Relaxed surfaces of Cu2Al2Se3S (C2)

Miller indices refer to the conventional cell with roughly a = 12.2 Å, b = 5.5 Å, c = 5.5 Å, beta = 116.5°. A slab's termination, or an adsorbate's site, needn't be the most stable one. Unless it was free, the lattice is the bulk crystal's, which may come from another functional.

A (110) slab (6 Al, 6 Cu, 3 S and 9 Se atoms), relaxed in r2SCAN+rVV10 with the first 8 atoms held:
24
Lattice="5.494 0 0 -2.7094 6.0897 0 0 0 28.1307" pbc="T T F"
Cu -1.453 3.626 11.975
Se 0.013 5.486 12.476
Cu 1.453 1.34 13.131
S 2.747 3.094 13.763
Al 1.415 4.862 14.303
Se -0.013 0.64 14.926
Al 4.079 2.482 15.507
Se 0 4.305 16.156
Se 0.356 3.042 7.232
Cu 4.189 1.735 7.98
Cu -0.934 4.49 8.547
S 2.655 0.538 8.903
Al 1.31 2.394 9.287
Se 2.736 4.225 10.017
Al 4.086 0.022 10.615
Se 0.01 1.836 11.251
Cu 1.297 0.043 16.927
Se 2.735 1.93 17.4
Cu 1.292 3.774 18.152
S 2.647 5.568 18.577
Al 4.127 1.321 19.28
Al -0.97 5.155 19.71
Se 0.027 3.078 20.063
Se 2.7 0.684 21.018

A (101) slab (12 Al, 12 Cu, 6 S and 18 Se atoms), relaxed in r2SCAN+rVV10:
48
Lattice="5.4969 0 0 0 15.4017 0 0 0 24.0683" pbc="T T F"
Se 3.962 0.037 6.72
Se 3.983 3.97 7.004
S 4.167 11.675 7.026
Se 4.055 7.83 7.186
Cu 4.971 1.938 7.697
Al 4.939 13.667 7.75
Cu 5.13 5.785 7.915
Al 4.965 9.833 7.962
Cu 2.912 11.661 8.933
Cu 3.213 0.103 8.969
Al 2.784 3.931 8.979
Se 1.423 1.918 9.078
Al 2.7 7.635 9.135
Se 1.375 13.6 9.128
S 1.432 5.799 9.193
Se 1.454 9.734 9.197
S 4.17 0.087 11.042
Al 5.483 1.996 10.978
Cu 0.008 5.824 10.957
Se 4.14 11.676 11.036
Se 4.057 3.902 11.056
Se 4.086 7.8 11.092
Al 0.005 13.651 11.092
Cu 0.065 9.71 11.173
Cu 2.814 0.106 12.896
Se 1.338 2.017 12.976
Se 1.308 5.915 13.012
S 1.422 9.729 13.026
Al 2.753 11.567 12.977
Se 1.392 13.542 13.032
Cu 2.756 3.993 13.111
Al 2.734 7.82 13.09
Se 4.202 0.082 14.872
Al 5.449 2.182 14.934
S 4.181 4.018 14.875
Se 4.123 11.618 14.94
Se 4.172 7.898 14.99
Al 0.035 5.886 15.089
Cu 0.465 9.714 15.099
Cu 0.164 13.557 15.135
Al 2.216 15.385 16.106
Cu 2.382 4.032 16.153
Al 2.191 11.551 16.318
Cu 2.222 7.878 16.372
Se 1.306 1.987 16.882
S 1.419 13.544 17.043
Se 1.235 5.846 17.064
Se 1.214 9.779 17.349

A (110) slab (6 Al, 6 Cu, 3 S and 9 Se atoms), relaxed in r2SCAN+rVV10 with the first 10 atoms held:
24
Lattice="5.494 0 0 -2.7094 6.0897 0 0 0 28.2245" pbc="T T F"
Cu 1.453 1.34 11.344
S 2.747 3.094 11.975
Al 1.415 4.862 12.516
Se -0.013 0.64 13.139
Al 4.079 2.482 13.72
Se 0 4.305 14.368
Cu 1.256 0.017 15.093
Se 2.722 1.877 15.593
Cu 1.453 3.821 16.249
S 2.747 5.575 16.88
S 2.739 0.647 7.176
Se 2.831 4.335 8.005
Al 1.844 2.253 8.315
Al 1.366 6.032 8.781
Se -0.099 1.849 9.56
Cu -1.619 3.684 10.068
Se 0.009 5.453 10.69
Al 4.123 1.234 17.418
Se -0.077 3.172 18.013
Al -1.541 4.962 18.749
Se 2.588 0.797 19.221
Cu 1.674 3.075 19.547
Cu 1.467 5.607 20.193
Se 3.143 4.302 20.873

A (001) slab (6 Al, 6 Cu, 3 S and 9 Se atoms), relaxed in r2SCAN+rVV10 with the first 10 atoms held:
24
Lattice="5.4969 0 0 -2.7485 6.0722 0 0 0 28.3963" pbc="T T F"
Cu 0.004 4.246 11.493
Se 1.29 0.028 11.987
Al 2.639 1.889 12.625
S 1.359 3.677 13.222
Al 2.639 5.465 13.819
Se 4.038 1.255 14.457
Cu 0.004 3.108 14.951
Se -1.456 4.903 15.68
Cu 2.752 0.626 16.41
Se 1.29 2.479 16.903
Se -1.488 3.676 7.052
S 1.305 1.293 8.177
Al -0.57 5.349 8.317
Al 2.661 2.968 8.831
Se 1.352 4.882 9.59
Cu 0.081 0.686 9.978
Se 4.034 2.441 10.757
Al 2.66 4.315 17.546
S 4.161 0.079 18.1
Al -0.013 1.817 18.835
Se -1.316 3.809 19.343
Cu 2.462 0.021 19.507
Cu 2.558 2.529 20.259
Se 0.931 1.137 20.889

A (11-1) slab (6 Al, 6 Cu, 3 S and 9 Se atoms), relaxed in r2SCAN+rVV10 with the first 8 atoms held:
24
Lattice="6.6653 0 0 -2.1653 6.3364 0 0 0 23.9801" pbc="T T F"
Se 0.567 0.856 10.958
Al 0.633 3.251 10.962
S 2.79 3.985 11.005
Cu 2.83 6.254 10.956
Se 3.892 0.857 12.895
Al 3.89 3.248 12.859
Se -0.522 4.034 12.903
Cu 1.6 0.115 13.024
Se 2.867 3.958 6.694
S 0.583 0.745 7.172
Cu 0.995 2.929 7.627
Al 3.204 5.982 7.719
Cu 3.648 3.541 8.907
Al 1.719 0.082 8.982
Se 3.918 0.978 9.019
Se -0.558 4.028 9.046
Se 2.735 4.061 14.776
Al 5.078 0.126 14.869
S 0.533 0.946 14.884
Cu 0.345 3.368 15.095
Al -0.22 6.007 16.094
Cu 4.321 3.058 16.187
Se 3.91 0.791 16.814
Se -0.515 4.028 17.214

A (20-1) slab (6 Al, 6 Cu, 3 S and 9 Se atoms), relaxed in r2SCAN+rVV10 with the first 10 atoms held:
24
Lattice="5.4969 0 0 -2.7485 6.1061 0 0 0 28.1573" pbc="T T F"
Se 1.29 4.928 11.308
Cu 0.004 2.983 11.959
S 1.359 1.253 12.527
Cu 2.752 5.629 13.094
Se -1.458 3.684 13.745
Al 2.639 1.832 14.32
Se 4.041 0 14.971
Al -0.109 4.274 15.623
Se 1.29 2.422 16.198
Cu 0.004 0.477 16.849
S 1.643 3.689 7.411
Cu 0.067 4.993 7.964
Cu 0.252 2.449 8.591
Se 1.176 0.167 8.858
Al 2.548 4.325 9.336
Se 3.983 2.527 10.115
Al 2.619 0.645 10.727
S -1.384 4.838 17.417
Cu 2.672 3.181 18.043
Se 3.945 1.165 18.558
Al -0.12 5.337 19.272
Al 0.339 1.56 19.864
Se 1.367 3.643 20.023
Se -1.454 5.986 21.084
